Relaxed structures from a DFT study of the reaction P=O + NH3 → P(NH2)-OH of one molecule with one P=O bond in borophosphosilicate glass with three B and two P to 14 Si (modelled as Si28B6P4O75)

They can include metastable forms, forms that only their symmetry keeps from distorting, and reference structures, such as a clean host or a free molecule. Many lattices were held, and may come from another functional. Learned potentials proposed many of the starting structures, and made any amorphous part.

A cell of the film with the gas or its products, at a minimum along the reaction's path (6 B, 3 H, 1 N, 75 O, 4 P and 28 Si atoms), relaxed in r2SCAN+rVV10:
117
Lattice="11.4951 -0.2187 0.25 -0.2227 11.9696 -0.2084 0.2532 -0.2089 11.893" pbc="T T T"
B 1.789 1.559 0.045
O 2.034 2.908 0.157
O 4.733 7.141 0.27
O 6.526 5.273 0.408
O 3.936 4.669 0.63
O 11.226 10.351 0.63
O 5.225 9.666 0.838
O 1.151 0.886 1.042
Si 5.087 5.746 0.995
O 4.593 1.423 1.053
O 8.581 3.758 1.18
Si 2.715 3.82 1.295
Si 0.56 11.426 1.485
O 1.661 4.78 2.023
O 1.898 10.682 2.003
H 0.281 8.163 2.135
B 4.399 2.042 2.276
Si 5.625 10.179 2.312
O 6.307 11.635 2.263
O 7.808 1.793 2.48
O 3.372 2.891 2.459
H 10.196 7.594 2.493
P 8.445 3.218 2.623
O 5.203 5.941 2.583
N 10.902 8.258 2.811
O 9.96 2.86 2.907
O 6.703 9.195 3.043
O 11.052 11.435 2.964
O 4.276 10.352 3.156
Si 6.637 1.016 3.306
O 5.259 1.84 3.305
Si 2.708 10.593 3.407
Si 1.471 5.358 3.512
O 2.013 6.882 3.504
O 8.552 10.621 3.496
O 7.758 4.073 3.577
B 7.91 9.412 3.672
H 10.999 8.096 3.812
O 0.514 2.406 3.943
Si 9.881 11.376 4.028
O 11.393 5.176 4.089
Si 5.195 6.307 4.154
P 10.57 2.315 4.287
O 2.205 9.335 4.289
O 2.702 0.034 4.384
O 4.335 7.674 4.385
O 8.449 8.453 4.482
O 9.755 1.004 4.562
Si 2.736 7.844 4.581
O 2.234 4.553 4.682
O 6.661 6.554 4.726
O 7.041 0.844 4.873
O 4.538 5.104 4.995
O 9.196 5.968 5.097
O 9.996 3.345 5.327
Si 10.405 4.961 5.333
Si 8.056 7.084 5.271
B 3.404 4.467 5.389
O 10.288 10.706 5.434
B 2.695 0.269 5.73
O 2.346 7.38 6.075
P 6.324 0.821 6.271
O 2.197 1.417 6.263
O 2.863 11.205 6.345
O 5.879 11.251 6.279
O 5.104 1.598 6.374
O 3.418 3.785 6.563
O 11.109 5.257 6.745
O 7.996 7.422 6.849
Si 9.654 10.713 6.918
O 8.119 10.179 6.981
Si 2.417 2.698 7.214
O 7.457 1.22 7.269
Si 6.56 10.304 7.416
O 0.959 3.385 7.451
O 5.674 8.971 7.531
O 9.892 0.292 7.645
Si 2.229 7.28 7.678
B 2.629 11.308 7.684
Si 0.417 4.865 7.77
O 10.567 9.728 7.791
O 1.652 5.843 8.114
O 1.171 8.399 8.148
Si 8.771 1.29 8.248
O 1.395 11.009 8.18
O 9.198 2.824 8.342
Si 7.845 6.832 8.334
O 8.458 5.348 8.353
O 3.679 7.481 8.358
Si 0.41 9.774 8.414
O 3.808 -0.193 8.739
O 2.961 2.285 8.685
O 6.267 6.767 8.747
Si 5.164 7.964 8.714
O 6.465 10.997 8.857
Si 9.282 4.22 9.158
O 10.847 4.61 9.25
O 8.634 7.831 9.361
Si 3.517 1.125 9.646
O 8.445 0.77 9.751
Si 7.394 11.454 10.086
O 5.18 8.672 10.184
O 11.396 9.615 10.195
O 4.909 1.559 10.33
O 8.356 10.231 10.518
O 8.616 4.108 10.612
O 2.444 0.707 10.802
Si 8.553 8.637 10.767
O 6.667 -0.051 11.504
O 0.875 8.076 11.549
Si 5.796 1.308 11.645
O 7.325 8.032 11.611
P 11.392 8.908 11.586
Si 5.718 8.272 11.666
O 9.889 8.428 11.677
O 6.816 2.533 11.778
Si 7.724 3.835 11.902

A cell of the film with the gas or its products, at a minimum along the reaction's path (6 B, 3 H, 1 N, 75 O, 4 P and 28 Si atoms), relaxed in r2SCAN+rVV10:
117
Lattice="11.4951 -0.2187 0.25 -0.2227 11.9696 -0.2084 0.2532 -0.2089 11.893" pbc="T T T"
B 1.788 1.591 0.098
O 1.99 2.944 0.23
O 0.106 10.472 0.212
O 6.471 5.348 0.3
O 4.68 7.221 0.328
O 3.885 4.745 0.635
Si 5.068 5.798 0.98
O 5.156 9.712 0.956
O 1.146 0.887 1.081
O 4.614 1.463 1.085
Si 2.703 3.868 1.333
O 8.473 3.899 1.305
N 11.225 7.981 1.483
Si 0.644 11.378 1.453
H 0.579 8.335 1.778
O 1.637 4.83 2.046
H 10.406 8.004 2.079
O 1.994 10.757 2.1
B 4.4 2.067 2.311
Si 5.617 10.198 2.424
O 6.358 11.626 2.359
O 7.735 1.845 2.505
O 3.401 2.955 2.483
O 5.283 5.908 2.568
P 8.381 3.257 2.705
O 9.908 2.881 2.91
O 11.025 11.193 2.878
O 6.665 9.164 3.133
O 4.313 10.441 3.325
Si 6.617 1.029 3.376
O 5.207 1.798 3.368
Si 1.376 5.389 3.533
O 1.864 6.932 3.534
O 8.578 10.512 3.526
Si 2.732 10.635 3.543
O 7.732 4.041 3.742
B 7.897 9.329 3.724
O 0.514 2.36 3.841
Si 9.904 11.301 4.01
O 11.292 5.162 4.088
Si 5.171 6.265 4.14
P 10.573 2.275 4.235
O 4.276 7.62 4.294
O 2.21 9.333 4.336
O 9.78 0.938 4.447
O 8.459 8.339 4.483
O 2.658 0.004 4.605
Si 2.698 7.826 4.593
O 2.138 4.588 4.706
O 6.593 6.532 4.809
O 7.043 0.896 4.945
O 4.469 5.052 4.927
O 9.111 5.86 5.24
O 10.036 3.253 5.344
Si 8.011 7.022 5.344
B 3.327 4.463 5.377
Si 10.367 4.894 5.376
O 10.313 10.721 5.458
B 2.527 0.198 5.953
O 2.401 7.336 6.094
P 6.301 0.877 6.338
O 5.064 1.628 6.412
O 5.878 11.307 6.367
O 2.143 1.399 6.455
O 3.356 3.794 6.555
O 2.431 11.082 6.584
O 11.123 5.204 6.757
O 7.93 7.432 6.907
Si 9.677 10.792 6.949
O 8.142 10.222 7.005
Si 2.41 2.729 7.314
O 7.405 1.309 7.354
Si 6.59 10.349 7.481
O 9.859 0.402 7.575
O 0.945 3.389 7.586
O 5.659 9.044 7.603
Si 2.18 7.311 7.691
Si 0.415 4.886 7.822
O 10.61 9.933 7.911
B 2.469 11.22 7.949
O 0.998 8.342 8.025
O 1.669 5.849 8.146
Si 8.766 1.366 8.272
O 9.187 2.902 8.378
Si 7.776 6.89 8.417
O 3.596 7.618 8.42
O 8.378 5.4 8.472
Si 0.303 9.656 8.638
O 3.747 -0.107 8.739
O 1.47 10.768 8.744
O 3.029 2.408 8.779
O 6.194 6.854 8.832
Si 5.096 8.062 8.785
O 6.539 11.014 8.937
Si 9.268 4.285 9.217
O 10.827 4.707 9.286
O 8.59 7.89 9.419
Si 3.546 1.188 9.691
O 8.512 0.808 9.778
Si 7.478 11.495 10.153
O 5.084 8.767 10.26
O 11.107 9.217 10.314
O 4.967 1.55 10.355
O 8.442 10.29 10.619
O 8.681 4.117 10.7
Si 8.572 8.681 10.841
O 2.489 0.775 10.861
O 1.034 7.908 10.991
O 6.745 -0.001 11.569
H 1.264 7.198 11.611
O 7.262 8.152 11.633
Si 5.836 1.333 11.687
Si 5.664 8.366 11.727
O 6.825 2.582 11.82
Si 7.705 3.901 11.937
O 9.771 8.316 11.897
P 11.362 8.601 11.872

A cell of the film after the reaction (6 B, 3 H, 1 N, 75 O, 4 P and 28 Si atoms), relaxed in r2SCAN+rVV10:
117
Lattice="11.4951 -0.2187 0.25 -0.2227 11.9696 -0.2084 0.2532 -0.2089 11.893" pbc="T T T"
B 1.796 1.59 0.089
O 1.991 2.946 0.217
O 0.166 10.477 0.184
O 6.461 5.349 0.271
O 4.666 7.222 0.328
O 3.882 4.745 0.628
O 5.161 9.714 0.941
Si 5.066 5.797 0.968
O 1.164 0.889 1.076
O 4.625 1.477 1.075
Si 2.702 3.865 1.325
O 8.449 3.926 1.325
Si 0.658 11.38 1.452
N 11.141 8.231 1.618
H 10.571 7.413 1.807
H 0.562 8.354 1.802
O 1.634 4.83 2.036
O 2.008 10.761 2.1
B 4.399 2.066 2.306
Si 5.629 10.19 2.411
O 6.361 11.623 2.351
O 7.715 1.852 2.493
O 3.4 2.955 2.477
O 5.297 5.899 2.555
P 8.363 3.258 2.714
O 9.891 2.88 2.907
O 11.034 11.226 2.865
O 6.685 9.154 3.103
O 4.328 10.424 3.319
Si 6.61 1.024 3.372
O 5.193 1.781 3.368
Si 1.379 5.379 3.53
O 1.863 6.924 3.525
O 8.585 10.513 3.521
Si 2.748 10.629 3.54
B 7.913 9.325 3.708
O 0.509 2.371 3.821
O 7.718 4.026 3.765
Si 9.914 11.295 3.999
O 11.291 5.16 4.072
Si 5.176 6.253 4.128
P 10.568 2.273 4.227
O 4.275 7.603 4.286
O 2.22 9.327 4.328
O 9.784 0.935 4.446
O 8.454 8.343 4.49
O 2.681 -0.005 4.607
Si 2.699 7.819 4.585
O 2.14 4.58 4.702
O 6.595 6.524 4.801
O 7.043 0.895 4.938
O 4.473 5.035 4.907
O 9.115 5.86 5.225
O 10.039 3.253 5.339
Si 8.012 7.02 5.336
B 3.334 4.45 5.366
Si 10.369 4.893 5.365
O 10.325 10.718 5.449
B 2.538 0.188 5.953
O 2.393 7.336 6.087
P 6.31 0.867 6.335
O 5.072 1.614 6.419
O 5.894 11.295 6.358
O 2.148 1.389 6.451
O 3.364 3.783 6.544
O 2.435 11.073 6.586
O 11.131 5.204 6.742
O 7.93 7.415 6.903
Si 9.693 10.787 6.943
O 8.158 10.215 7.008
O 7.417 1.298 7.348
Si 2.414 2.722 7.305
Si 6.604 10.339 7.474
O 9.873 0.398 7.569
O 0.949 3.384 7.57
O 5.671 9.034 7.594
Si 2.179 7.307 7.684
Si 0.42 4.882 7.808
O 10.626 9.933 7.909
O 0.997 8.33 8.041
B 2.478 11.211 7.951
O 1.677 5.84 8.134
Si 8.776 1.353 8.269
O 9.19 2.891 8.389
Si 7.772 6.874 8.41
O 3.598 7.617 8.407
O 8.373 5.383 8.474
Si 0.309 9.652 8.647
O 3.756 -0.108 8.734
O 3.033 2.407 8.771
O 6.189 6.84 8.825
Si 5.099 8.055 8.774
O 1.487 10.753 8.752
O 6.541 11.004 8.931
Si 9.275 4.278 9.219
O 10.832 4.704 9.272
O 8.585 7.879 9.409
Si 3.554 1.189 9.682
O 8.523 0.788 9.773
Si 7.478 11.482 10.149
O 5.082 8.76 10.249
O 4.975 1.556 10.346
O 11.112 9.221 10.323
O 8.433 10.272 10.622
O 8.708 4.124 10.713
Si 8.561 8.663 10.833
O 2.498 0.775 10.852
O 0.93 7.827 11.021
O 6.746 -0.004 11.561
O 7.253 8.127 11.622
Si 5.845 1.336 11.676
H 1.241 7.196 11.687
Si 5.659 8.36 11.718
O 6.844 2.579 11.801
Si 7.708 3.906 11.931
O 9.762 8.293 11.884
P 11.34 8.625 11.895

A cell of the film with the gas or its products, at a minimum along the reaction's path (6 B, 3 H, 1 N, 75 O, 4 P and 28 Si atoms), relaxed in r2SCAN+rVV10:
117
Lattice="11.4951 -0.2187 0.25 -0.2227 11.9696 -0.2084 0.2532 -0.2089 11.893" pbc="T T T"
B 1.667 1.48 0.083
O 1.938 2.808 0.292
O 4.751 7.034 0.257
O 6.516 5.146 0.54
O 3.903 4.562 0.618
O 11.237 10.022 0.825
O 5.234 9.565 0.882
O 0.976 0.741 1.007
O 8.62 3.523 1.026
Si 5.045 5.644 1.016
O 4.556 1.36 1.101
Si 2.692 3.752 1.357
Si 0.571 11.283 1.518
O 2 10.689 1.973
O 1.693 4.775 2.076
B 4.399 1.991 2.324
Si 5.651 10.125 2.334
O 6.342 11.58 2.268
O 3.385 2.854 2.526
P 8.501 3.15 2.521
O 7.821 1.748 2.559
O 5.044 5.88 2.603
O 10.002 2.774 2.835
O 6.72 9.136 3.068
O 11.143 11.19 3.079
O 4.321 10.329 3.199
O 5.283 1.79 3.332
O 7.861 4.164 3.342
Si 6.648 0.944 3.351
Si 2.755 10.607 3.411
Si 1.423 5.376 3.542
O 8.609 10.518 3.485
O 1.917 6.911 3.563
B 7.94 9.324 3.669
O 0.544 2.341 3.885
O 11.332 5.151 4.06
Si 9.91 11.275 4.079
P 10.599 2.238 4.225
Si 5.106 6.317 4.15
O 2.184 9.38 4.294
O 2.755 0.065 4.356
O 4.267 7.69 4.388
O 8.497 8.343 4.44
O 9.8 0.916 4.495
O 6.608 6.537 4.631
Si 2.669 7.879 4.612
O 2.152 4.579 4.75
O 7.017 0.712 4.918
O 4.455 5.149 5.049
H 7.042 3.972 5.133
O 9.095 5.833 5.13
Si 8.008 7.004 5.23
O 9.997 3.254 5.258
Si 10.356 4.883 5.302
B 3.33 4.49 5.437
O 10.239 10.641 5.519
B 2.706 0.3 5.703
N 6.894 3.542 6.045
O 2.3 7.451 6.123
O 2.153 1.434 6.222
P 6.237 0.744 6.288
O 4.969 1.453 6.332
H 5.932 3.726 6.324
O 2.846 11.234 6.326
O 5.782 11.166 6.302
O 3.392 3.775 6.594
H 7.499 4.025 6.704
O 11.048 5.17 6.72
O 7.876 7.363 6.799
O 8.033 10.109 6.994
Si 9.558 10.666 6.983
Si 2.386 2.67 7.224
O 7.3 1.082 7.377
Si 6.475 10.241 7.44
O 0.943 3.371 7.498
O 5.595 8.904 7.562
B 2.534 11.303 7.645
O 9.778 0.26 7.655
Si 2.144 7.316 7.721
Si 0.351 4.839 7.772
O 10.426 9.715 7.945
O 1.24 11.085 8.031
O 1.534 5.879 8.112
O 1.114 8.462 8.193
Si 8.651 1.237 8.278
O 9.077 2.775 8.34
O 8.402 5.312 8.298
Si 7.746 6.782 8.289
O 3.588 7.456 8.433
Si 0.344 9.835 8.46
O 3.457 11.661 8.58
O 2.938 2.204 8.676
O 6.176 6.68 8.727
Si 5.093 7.902 8.748
O 6.404 10.912 8.895
Si 9.194 4.183 9.132
O 10.761 4.557 9.235
O 8.524 7.795 9.305
Si 3.424 1.036 9.667
O 8.375 0.717 9.793
Si 7.336 11.385 10.114
O 5.176 8.597 10.221
O 11.508 9.754 10.298
O 4.814 1.432 10.368
O 8.322 10.174 10.536
O 8.48 4.116 10.563
Si 8.524 8.573 10.726
O 2.318 0.685 10.81
O 0.886 7.927 11.328
O 6.609 -0.134 11.54
O 9.917 8.338 11.533
P 11.426 8.798 11.538
O 7.339 7.957 11.626
Si 5.728 1.219 11.669
O 6.734 2.461 11.728
Si 5.728 8.183 11.693
Si 7.673 3.736 11.88

A cell of the film with the gas or its products, at a minimum along the reaction's path (6 B, 3 H, 1 N, 75 O, 4 P and 28 Si atoms), relaxed in r2SCAN+rVV10:
117
Lattice="11.4951 -0.2187 0.25 -0.2227 11.9696 -0.2084 0.2532 -0.2089 11.893" pbc="T T T"
B 1.674 1.49 0.053
O 1.935 2.822 0.241
O 4.72 7.086 0.197
O 6.471 5.215 0.385
O 3.874 4.604 0.545
O 5.212 9.585 0.843
O 11.254 10.053 0.77
Si 5.021 5.684 0.936
O 1.02 0.75 0.998
O 4.537 1.37 1.04
O 8.525 3.711 1.129
Si 2.685 3.777 1.3
Si 0.589 11.286 1.49
O 1.683 4.79 2.026
O 2.004 10.659 1.953
O 6.347 11.565 2.206
B 4.391 2.002 2.262
Si 5.653 10.118 2.296
O 7.812 1.725 2.416
O 3.397 2.887 2.464
O 5.067 5.876 2.531
P 8.418 3.162 2.566
O 9.943 2.824 2.833
O 6.732 9.133 3.019
O 11.147 11.192 3.04
Si 6.649 0.949 3.249
O 4.336 10.33 3.181
O 5.27 1.769 3.267
Si 2.767 10.596 3.389
O 7.725 3.983 3.545
Si 1.44 5.378 3.502
O 1.911 6.923 3.517
O 8.611 10.528 3.456
B 7.954 9.325 3.623
O 0.534 2.363 3.797
O 11.356 5.136 4.05
Si 9.915 11.29 4.04
Si 5.143 6.273 4.094
P 10.591 2.261 4.185
O 2.744 0.064 4.31
O 4.281 7.634 4.347
O 2.225 9.374 4.295
O 8.52 8.341 4.382
O 9.804 0.929 4.453
O 6.64 6.531 4.569
Si 2.69 7.857 4.575
O 2.218 4.59 4.682
O 7.055 0.775 4.818
O 4.539 5.086 5.003
O 9.121 5.832 5.089
Si 8.033 7.002 5.178
O 10.028 3.251 5.264
Si 10.379 4.883 5.295
B 3.384 4.48 5.391
O 10.255 10.67 5.484
B 2.712 0.335 5.65
O 2.163 1.477 6.147
O 2.317 7.422 6.083
P 6.317 0.798 6.205
O 5.826 11.242 6.244
O 5.117 1.612 6.283
O 2.926 11.315 6.291
O 3.385 3.802 6.572
O 11.077 5.195 6.704
O 7.889 7.38 6.742
O 8.054 10.147 6.946
Si 9.587 10.689 6.954
O 7.44 1.192 7.206
Si 2.379 2.693 7.183
Si 6.499 10.292 7.384
O 0.941 3.38 7.485
O 5.602 8.967 7.505
H 6.241 3.956 7.623
B 2.573 11.319 7.601
O 9.83 0.268 7.663
Si 2.165 7.31 7.682
Si 0.362 4.858 7.766
O 10.45 9.714 7.896
O 1.272 11.072 7.935
O 1.57 5.876 8.097
O 1.13 8.456 8.147
Si 8.716 1.301 8.23
Si 7.775 6.827 8.246
O 9.194 2.818 8.285
O 8.445 5.375 8.303
O 3.614 7.484 8.379
Si 0.372 9.836 8.404
H 5.49 2.819 8.471
O 2.948 2.182 8.616
N 6.136 3.6 8.575
O 3.47 11.648 8.575
O 6.197 6.739 8.674
Si 5.11 7.956 8.69
O 6.416 10.999 8.818
Si 9.208 4.211 9.115
H 5.603 4.324 9.06
O 10.779 4.607 9.226
O 8.522 7.878 9.242
Si 3.417 1.034 9.64
O 8.364 0.795 9.733
O 0.054 9.998 9.992
Si 7.343 11.453 10.05
O 5.182 8.655 10.161
O 4.801 1.468 10.333
O 8.326 10.241 10.468
O 8.58 4.095 10.583
Si 8.52 8.64 10.669
O 2.304 0.691 10.773
O 0.868 7.937 11.284
O 6.609 -0.095 11.479
O 9.913 8.404 11.475
P 11.432 8.828 11.485
Si 5.732 1.258 11.625
O 7.334 8.02 11.567
Si 5.719 8.226 11.635
O 6.747 2.487 11.74
Si 7.667 3.786 11.846

A cell of the film with the gas or its products, at a minimum along the reaction's path (6 B, 3 H, 1 N, 75 O, 4 P and 28 Si atoms), relaxed in r2SCAN+rVV10:
117
Lattice="11.4951 -0.2187 0.25 -0.2227 11.9696 -0.2084 0.2532 -0.2089 11.893" pbc="T T T"
B 1.687 1.5 0.076
O 4.68 7.064 0.225
O 1.982 2.817 0.312
O 6.513 5.242 0.532
O 3.923 4.588 0.662
O 5.192 9.576 0.835
O 11.204 10.051 0.843
O 0.951 0.769 0.968
Si 5.038 5.709 1.02
O 4.643 1.53 1.072
O 8.588 3.665 1.111
Si 2.719 3.761 1.384
Si 0.543 11.327 1.51
O 1.984 10.76 1.966
O 1.688 4.763 2.085
O 6.324 11.572 2.167
B 4.457 2.055 2.331
Si 5.63 10.127 2.283
O 7.828 1.716 2.436
O 3.416 2.881 2.572
P 8.437 3.149 2.557
O 5.084 5.966 2.606
O 9.955 2.831 2.879
O 6.709 9.153 3.022
O 11.12 11.267 3.071
O 4.309 10.343 3.163
Si 6.683 0.903 3.283
O 5.322 1.779 3.34
Si 2.748 10.625 3.394
O 7.72 4.02 3.477
Si 1.408 5.399 3.528
O 1.911 6.928 3.514
O 8.601 10.544 3.464
B 7.926 9.349 3.633
O 0.524 2.393 3.896
O 11.319 5.171 4.047
Si 9.887 11.317 4.075
P 10.578 2.281 4.246
Si 5.113 6.306 4.18
O 2.173 9.38 4.238
O 2.737 0.041 4.415
O 8.48 8.357 4.391
O 9.78 0.962 4.517
O 4.237 7.646 4.457
Si 2.638 7.886 4.589
O 6.586 6.547 4.738
O 7.063 0.618 4.822
O 2.135 4.636 4.765
O 4.487 5.049 4.996
O 9.079 5.847 5.095
H 6.43 3.22 5.236
Si 8.019 7.045 5.236
O 9.999 3.296 5.304
Si 10.356 4.932 5.305
B 3.333 4.437 5.377
O 10.24 10.698 5.512
B 2.637 0.203 5.767
N 6.831 2.788 6.068
H 7.823 3.008 6.062
O 2.187 7.5 6.083
P 6.485 1.118 6.258
O 2.07 1.326 6.317
H 4.768 2.397 6.349
O 4.926 1.43 6.362
O 2.765 11.128 6.376
O 5.842 11.48 6.368
O 3.394 3.604 6.471
O 11.074 5.257 6.702
O 8.003 7.45 6.797
O 8.075 10.249 7.04
Si 9.62 10.726 7.005
Si 2.304 2.634 7.22
O 0.904 3.407 7.442
Si 6.499 10.484 7.434
O 7.546 1.045 7.456
O 5.63 9.112 7.524
O 9.989 0.298 7.75
Si 0.385 4.906 7.741
Si 2.17 7.335 7.683
B 2.551 11.269 7.717
O 10.496 9.704 7.89
O 1.655 5.849 8.051
O 1.322 10.998 8.236
O 8.412 5.356 8.297
Si 7.81 6.855 8.277
O 3.648 7.553 8.287
O 1.096 8.384 8.264
Si 8.85 1.262 8.389
O 9.208 2.822 8.461
Si 0.34 9.77 8.511
O 6.221 6.826 8.639
Si 5.136 8.047 8.65
O 2.904 2.269 8.681
O 3.735 -0.208 8.751
O 6.455 11.013 8.957
Si 9.254 4.284 9.161
O 10.82 4.694 9.221
O 8.593 7.824 9.336
Si 3.451 1.104 9.66
O 8.556 0.708 9.886
O 5.136 8.647 10.17
Si 7.405 11.434 10.169
O 4.839 1.531 10.345
O 11.385 9.656 10.319
O 8.599 4.282 10.626
O 8.312 10.176 10.629
O 2.361 0.716 10.807
Si 8.505 8.572 10.772
O 0.828 7.907 11.432
O 6.665 -0.01 11.557
Si 5.794 1.347 11.625
O 6.808 2.585 11.607
O 7.274 7.93 11.585
Si 5.671 8.201 11.636
P 11.359 8.768 11.61
O 9.849 8.312 11.663
Si 7.714 3.865 11.882

A cell of the film after the reaction (6 B, 3 H, 1 N, 75 O, 4 P and 28 Si atoms), relaxed in r2SCAN+rVV10:
117
Lattice="11.4951 -0.2187 0.25 -0.2227 11.9696 -0.2084 0.2532 -0.2089 11.893" pbc="T T T"
B 1.674 1.454 0.065
O 4.67 7.054 0.245
O 1.964 2.766 0.329
O 3.876 4.584 0.637
O 6.468 5.193 0.573
O 5.243 9.566 0.821
O 11.208 9.961 0.844
O 0.914 0.705 0.922
Si 4.995 5.687 1.031
O 4.789 1.686 1.057
O 8.557 3.63 1.088
Si 2.697 3.736 1.378
Si 0.53 11.273 1.487
O 1.982 10.737 1.949
O 1.665 4.738 2.076
O 6.315 11.56 2.204
B 4.504 2.105 2.333
Si 5.634 10.108 2.286
O 7.809 1.7 2.448
P 8.41 3.137 2.542
O 3.423 2.881 2.567
O 5.022 5.93 2.62
O 9.929 2.849 2.862
O 6.707 9.131 3.031
O 11.113 11.212 3.049
O 4.295 10.308 3.141
Si 6.67 0.895 3.315
O 5.305 1.763 3.374
O 7.671 4.018 3.438
Si 2.739 10.611 3.381
Si 1.414 5.395 3.515
O 1.958 6.91 3.49
O 8.589 10.531 3.47
B 7.929 9.329 3.63
O 0.532 2.359 3.789
O 11.327 5.211 4.04
Si 9.886 11.306 4.057
P 10.592 2.27 4.202
Si 5.102 6.309 4.182
O 2.162 9.372 4.235
O 2.731 0.031 4.395
O 8.499 8.328 4.365
O 9.79 0.952 4.466
O 4.257 7.671 4.451
Si 2.652 7.883 4.575
O 6.591 6.528 4.706
O 2.13 4.617 4.752
O 7.054 0.646 4.858
O 4.468 5.088 5.044
H 6.98 3.174 5.13
O 9.068 5.806 5.088
Si 8.026 7.02 5.21
O 10.077 3.279 5.283
Si 10.369 4.917 5.291
B 3.318 4.452 5.392
O 10.242 10.705 5.502
B 2.635 0.213 5.745
N 7.123 2.708 6.025
O 2.202 7.477 6.063
P 6.522 1.144 6.314
O 2.071 1.343 6.283
H 4.816 2.453 6.289
O 4.975 1.5 6.428
O 2.786 11.152 6.362
O 5.863 11.508 6.401
O 3.383 3.623 6.489
O 11.079 5.261 6.69
H 7.071 3.363 6.799
O 7.994 7.437 6.769
O 8.061 10.259 7.016
Si 9.588 10.785 6.979
Si 2.301 2.632 7.219
O 0.907 3.414 7.456
O 5.607 9.124 7.519
Si 6.498 10.484 7.458
O 9.874 0.393 7.626
O 7.347 1.12 7.71
Si 0.385 4.918 7.733
Si 2.147 7.356 7.667
B 2.574 11.271 7.704
O 10.465 9.826 7.928
O 1.646 5.87 8.051
Si 7.781 6.853 8.249
O 1.04 8.41 8.184
O 1.341 11.013 8.219
O 8.372 5.344 8.28
O 3.61 7.602 8.3
Si 8.79 1.284 8.441
Si 0.33 9.808 8.496
O 3.541 11.737 8.54
O 9.154 2.836 8.599
O 6.186 6.816 8.588
Si 5.117 8.053 8.643
O 2.895 2.235 8.675
O 6.499 10.933 9.008
Si 9.248 4.334 9.196
O 10.814 4.729 9.206
O 8.557 7.826 9.308
Si 3.465 1.081 9.654
O 8.66 0.604 9.91
O 5.158 8.616 10.175
Si 7.448 11.389 10.21
O 4.847 1.524 10.333
O 11.409 9.654 10.316
O 8.638 4.466 10.678
O 8.311 10.123 10.726
O 2.38 0.684 10.802
Si 8.51 8.516 10.778
O 6.889 2.624 11.384
O 0.874 7.871 11.356
O 6.708 0.026 11.561
Si 5.862 1.401 11.57
O 7.288 7.845 11.585
Si 5.691 8.168 11.64
O 9.886 8.226 11.607
P 11.386 8.717 11.572
Si 7.722 3.902 11.855

A cell of the film with the gas or its products, at a minimum along the reaction's path (6 B, 3 H, 1 N, 75 O, 4 P and 28 Si atoms), relaxed in r2SCAN+rVV10:
117
Lattice="11.787 -0.1262 0.1582 -0.1263 11.8653 0.0899 0.1592 0.0905 11.5547" pbc="T T T"
Si 3.957 11.738 0.186
Si 5.183 2.756 0.506
Si 11.029 9.687 0.503
O 4.844 1.203 0.614
O 9.666 10.601 0.553
O 8.291 0.864 0.748
O 1.674 3.784 0.9
O 8.465 3.194 1.177
Si 5.824 7.335 1.364
O 3.916 10.694 1.411
B 8.594 1.877 1.592
O 7.327 7.754 1.746
O 4.776 8.503 1.651
O 11.278 8.567 1.668
O -0.094 11.205 1.722
O 5.506 3.505 1.936
H 11.407 1.598 2.171
O 5.459 5.991 2.226
B 4.248 9.639 2.195
P 2.32 3.629 2.322
H 1.23 1.5 2.441
O 3.38 4.796 2.396
O 2.898 2.306 2.556
N 0.25 1.397 2.743
B 8.255 7.475 2.703
P 4.943 4.668 2.829
O 9.024 1.645 2.857
O 8.611 6.194 2.986
B 11.557 8.6 2.99
O 1.197 4.03 3.283
O 0.163 7.558 3.438
O 8.803 8.514 3.421
P 11.663 11.259 3.379
H 0.108 1.948 3.589
O 4.02 9.706 3.551
O 7.957 11.047 3.589
O 10.49 4.536 3.807
O 11.48 9.699 3.813
Si 9.003 0.439 3.947
O 1.214 11.565 4.078
O 5.138 4.479 4.248
O 6.417 8.962 4.246
O 10.393 11.74 4.234
Si 9.313 5.558 4.3
Si 7.917 9.57 4.265
Si 0.096 4.406 4.423
Si 4.991 9.461 4.822
Si 11.66 7.006 5.132
O 8.207 4.788 5.166
O 0.642 5.706 5.197
O 10.07 6.666 5.226
O 8.474 1.082 5.304
O 3.326 0.563 5.53
O 11.634 3.04 5.578
O 5.261 10.827 5.627
Si 1.712 11.786 5.615
O 8.418 9.748 5.792
O 4.407 8.386 5.865
O 5.887 1.44 6.009
O 0.327 8.191 6.058
Si 4.77 0.29 6.222
O 0.811 0.935 6.231
O 1.696 10.4 6.426
Si 7.445 1.47 6.488
Si 0.47 2.424 6.725
Si 7.758 4.508 6.694
O 6.248 5.033 6.911
O 7.83 2.934 7.004
B 8.38 9.092 6.994
O 1.812 3.225 7.114
O 8.343 7.737 7.064
Si 1.17 9.045 7.131
Si 4.069 8.21 7.442
O 2.468 8.202 7.59
O 7.636 0.393 7.671
O 8.761 5.275 7.708
O 4.563 0.082 7.816
O 4.642 6.82 7.968
O 3.964 4.283 8.056
Si 5.194 5.32 8.079
O 11.283 2.233 8.174
O 8.38 9.789 8.159
Si 2.39 4.087 8.327
Si 8.865 6.779 8.28
O 0.2 9.275 8.398
O 4.731 9.386 8.355
O 10.086 11.755 8.382
O 1.608 5.514 8.497
Si 8.53 11.332 8.594
O 10.363 7.108 8.743
Si 4.2 10.777 8.997
Si 11.147 0.92 9.137
O 0.874 0.542 9.237
O 2.613 10.602 9.271
O 5.942 5.184 9.513
O 7.877 6.983 9.553
Si 11.379 8.041 9.601
B 1.623 6.193 9.698
O 2.176 3.321 9.772
O 0.832 7.243 9.958
O 8.968 3.415 10.169
O 8.176 11.457 10.166
Si 1.623 11.424 10.262
Si 6.854 6.134 10.436
O 4.865 11.188 10.428
O 10.462 1.034 10.606
O 2.474 5.723 10.708
O 10.653 8.72 10.844
Si 2.681 4.157 11.063
O 0.72 10.412 11.083
O 2.738 0.381 11.19
O 6.706 2.919 11.184
Si 9.302 0.07 11.252
P 8.081 3.671 11.287
O 5.923 7.079 11.347
O 4.203 3.747 11.374
O 7.669 5.168 11.503
